Relaxed structures: Pmmn Cu3Sn(100) on Pnma PbCl2(001)

4 cells of Cu3Sn(100) on 3 of PbCl2(001), with [001] along [010]; the film is strained by +4.0% and −4.9% in the plane and +0.9% along its normal. The learned potential PET-MAD placed the film on the substrate, for up to three pairs of terminations. DFT then relaxed up to 6 Å on each side of the interface, with the rest of the substrate held and the rest of the film rigid, and the same atoms of each slab alone.

The interface (48 Cl, 72 Cu, 24 Pb and 24 Sn atoms), relaxed in r2SCAN+rVV10:
168
Lattice="4.524 0 0 0 22.7008 0 0 0 43.2" pbc="T T F"
Cl 3.391 7.47 6.603
Cl 3.391 15.037 6.603
Cl 3.391 22.604 6.603
Cl 1.132 2.604 7.256
Cl 1.132 10.171 7.256
Cl 1.132 17.738 7.256
Pb 1.129 5.754 7.358
Pb 1.129 13.321 7.358
Pb 1.129 20.888 7.358
Pb 3.393 1.764 8.79
Cl 3.39 4.725 8.794
Pb 3.393 9.331 8.79
Cl 3.39 12.292 8.794
Pb 3.393 16.898 8.79
Cl 3.39 19.859 8.794
Cl 1.132 7.31 9.58
Cl 1.132 14.877 9.58
Cl 1.132 22.444 9.58
Cl 1.133 3.644 11.192
Cl 1.133 11.211 11.192
Cl 1.133 18.777 11.192
Pb 3.393 5.584 11.772
Pb 3.393 13.151 11.772
Pb 3.393 20.718 11.772
Cl 3.393 1.077 11.969
Cl 3.393 8.643 11.969
Cl 3.393 16.21 11.969
Cl 1.131 6.49 13.327
Cl 1.131 14.057 13.327
Cl 1.131 21.624 13.327
Pb 1.131 1.983 13.525
Pb 1.131 9.55 13.525
Pb 1.131 17.117 13.525
Cl 3.393 3.947 14.117
Cl 3.393 11.514 14.117
Cl 3.393 19.081 14.117
Cl 3.393 0.163 15.707
Cl 3.393 7.73 15.707
Cl 3.393 15.297 15.707
Pb 1.131 5.766 16.299
Pb 1.131 13.333 16.299
Pb 1.131 20.9 16.299
Cl 1.131 2.707 16.496
Cl 1.131 10.274 16.496
Cl 1.131 17.841 16.496
Cl 3.393 4.86 17.854
Cl 3.393 12.427 17.854
Cl 3.393 19.994 17.854
Pb 3.393 1.801 18.052
Pb 3.393 9.367 18.052
Pb 3.393 16.934 18.052
Cl 1.133 14.966 18.603
Cl 1.131 22.542 18.615
Cl 1.131 7.391 18.668
Cl 1.122 3.643 20.14
Cl 1.138 18.62 20.141
Cl 1.144 11.095 20.218
Pb 3.38 5.571 20.725
Pb 3.386 20.578 20.766
Pb 3.424 13.012 20.867
Cl 3.391 0.862 20.991
Cl 3.406 15.912 21.01
Cl 3.387 8.567 21.081
Pb 1.123 1.708 22.543
Cl 1.154 13.796 22.537
Cl 1.136 21.435 22.532
Pb 1.141 16.811 22.597
Cl 3.381 3.699 22.734
Cl 1.109 6.422 22.68
Pb 1.112 9.379 22.65
Cl 3.403 18.699 22.831
Cl 3.42 11.347 23.348
Cu 1.078 6.787 25.207
Sn 3.303 8.28 25.394
Sn 3.384 14.778 25.364
Cu 1.152 21.599 25.442
Sn 3.397 2.912 25.485
Sn 3.423 20.199 25.486
Cu 3.488 0.218 25.624
Cu 1.126 1.569 25.573
Cu 4.002 11.568 25.614
Cu 1.109 13.523 25.562
Cu 1.114 16.161 25.581
Cu 1.129 4.261 25.727
Cu 3.454 5.617 25.729
Cu 1.014 9.446 25.676
Cu 3.462 17.45 25.709
Cu 1.158 18.77 25.724
Sn 1.729 11.533 27.275
Cu 4.007 9.97 27.614
Cu 4.043 13.137 27.584
Sn 1.835 0.187 27.713
Sn 1.756 5.878 27.707
Cu 1.796 14.514 27.739
Cu 4.12 1.624 27.827
Cu 1.769 2.969 27.838
Cu 4.084 4.321 27.815
Cu 4.081 7.323 27.782
Cu 4.113 15.818 27.794
Sn 1.819 17.299 27.84
Cu 4.106 18.821 27.796
Cu 1.782 20.146 27.79
Cu 4.12 21.49 27.812
Cu 1.793 8.642 27.851
Cu 1.106 10.278 29.725
Cu 3.42 11.553 29.7
Cu 1.106 12.865 29.699
Cu 3.498 0.223 29.939
Cu 1.11 1.604 29.932
Cu 1.112 4.452 29.918
Cu 3.504 5.896 29.886
Cu 1.114 7.306 29.91
Sn 3.397 14.332 29.918
Cu 1.117 15.744 29.938
Cu 3.553 17.225 29.92
Cu 1.096 21.521 29.918
Sn 3.388 3.033 29.974
Sn 3.413 8.774 29.963
Cu 1.095 18.73 29.952
Sn 3.371 20.099 29.971
Sn 1.855 0.211 32.044
Sn 1.855 5.886 32.044
Sn 1.855 11.561 32.044
Sn 1.855 17.236 32.044
Cu 4.142 1.627 32.087
Cu 1.745 3.049 32.113
Cu 4.142 4.472 32.086
Cu 4.142 7.302 32.087
Cu 1.745 8.724 32.113
Cu 4.142 10.147 32.086
Cu 4.142 12.977 32.087
Cu 1.745 14.4 32.113
Cu 4.142 15.822 32.086
Cu 4.142 18.653 32.087
Cu 1.745 20.075 32.113
Cu 4.142 21.497 32.086
Cu 3.434 0.213 34.223
Cu 1.138 1.529 34.242
Sn 3.436 3.05 34.227
Cu 1.135 4.57 34.243
Cu 3.434 5.888 34.223
Cu 1.138 7.204 34.242
Sn 3.436 8.725 34.227
Cu 1.135 10.245 34.243
Cu 3.434 11.563 34.223
Cu 1.138 12.879 34.242
Sn 3.436 14.4 34.227
Cu 1.135 15.92 34.243
Cu 3.434 17.239 34.223
Cu 1.138 18.555 34.242
Sn 3.436 20.076 34.227
Cu 1.135 21.596 34.243
Cu 4.049 1.587 36.312
Cu 1.685 3.051 36.255
Cu 4.049 4.515 36.313
Cu 4.049 7.262 36.312
Cu 1.685 8.726 36.255
Cu 4.049 10.19 36.313
Cu 4.049 12.937 36.312
Cu 1.685 14.401 36.255
Cu 4.049 15.865 36.313
Cu 4.049 18.612 36.312
Cu 1.685 20.077 36.255
Cu 4.049 21.541 36.313
Sn 1.773 0.215 36.658
Sn 1.773 5.89 36.658
Sn 1.773 11.565 36.658
Sn 1.773 17.241 36.658

The strained slab of Pmmn Cu3Sn(100) alone (72 Cu and 24 Sn atoms), relaxed in r2SCAN+rVV10:
96
Lattice="4.524 0 0 0 22.7008 0 0 0 25.6" pbc="T T F"
Sn 3.477 3.039 7.099
Sn 3.478 8.727 7.099
Sn 3.477 14.391 7.099
Sn 3.478 20.073 7.099
Cu 1.202 1.644 7.428
Cu 1.202 4.426 7.429
Cu 1.203 7.341 7.428
Cu 1.202 10.126 7.427
Cu 1.202 12.992 7.427
Cu 1.202 15.781 7.427
Cu 1.203 18.683 7.427
Cu 1.203 21.47 7.427
Cu 3.569 0.206 7.501
Cu 3.582 5.883 7.506
Cu 3.566 11.559 7.499
Cu 3.578 17.232 7.503
Sn 1.799 0.206 9.521
Cu 4.101 1.738 9.518
Cu 1.809 3.042 9.528
Cu 4.099 4.346 9.516
Sn 1.795 5.883 9.508
Cu 4.099 7.42 9.516
Cu 1.809 8.724 9.527
Cu 4.101 10.028 9.518
Sn 1.8 11.559 9.523
Cu 4.101 13.089 9.518
Cu 1.81 14.393 9.526
Cu 4.1 15.697 9.516
Sn 1.797 17.232 9.511
Cu 4.1 18.767 9.516
Cu 1.809 20.071 9.527
Cu 4.101 21.375 9.518
Cu 3.518 0.207 11.659
Cu 1.112 1.635 11.683
Sn 3.392 3.046 11.74
Cu 1.111 4.463 11.678
Cu 3.512 5.883 11.654
Cu 1.111 7.302 11.679
Sn 3.391 8.719 11.74
Cu 1.112 10.129 11.684
Cu 3.519 11.558 11.66
Cu 1.112 12.987 11.684
Sn 3.391 14.397 11.74
Cu 1.111 15.812 11.679
Cu 3.513 17.233 11.656
Cu 1.112 18.654 11.68
Sn 3.391 20.069 11.74
Cu 1.112 21.48 11.683
Sn 1.862 0.207 13.831
Sn 1.862 5.882 13.831
Sn 1.862 11.557 13.831
Sn 1.862 17.232 13.831
Cu 4.149 1.623 13.874
Cu 1.752 3.045 13.9
Cu 4.149 4.468 13.874
Cu 4.149 7.298 13.874
Cu 1.752 8.72 13.9
Cu 4.149 10.143 13.874
Cu 4.149 12.973 13.874
Cu 1.752 14.396 13.9
Cu 4.149 15.818 13.874
Cu 4.149 18.649 13.874
Cu 1.752 20.071 13.9
Cu 4.149 21.493 13.874
Cu 3.441 0.209 16.01
Cu 1.145 1.525 16.029
Sn 3.443 3.046 16.015
Cu 1.142 4.566 16.03
Cu 3.441 5.884 16.01
Cu 1.145 7.2 16.029
Sn 3.443 8.721 16.015
Cu 1.142 10.241 16.03
Cu 3.441 11.559 16.01
Cu 1.145 12.875 16.029
Sn 3.443 14.396 16.015
Cu 1.142 15.916 16.03
Cu 3.441 17.235 16.01
Cu 1.145 18.551 16.029
Sn 3.443 20.072 16.015
Cu 1.142 21.592 16.03
Cu 1.691 3.047 18.042
Cu 1.691 8.722 18.042
Cu 1.691 14.397 18.042
Cu 1.691 20.073 18.042
Cu 4.056 1.583 18.1
Cu 4.056 4.511 18.1
Cu 4.056 7.258 18.1
Cu 4.056 10.186 18.1
Cu 4.056 12.933 18.1
Cu 4.056 15.861 18.1
Cu 4.056 18.608 18.1
Cu 4.056 21.537 18.1
Sn 1.78 0.211 18.445
Sn 1.78 5.886 18.445
Sn 1.78 11.561 18.445
Sn 1.78 17.236 18.445
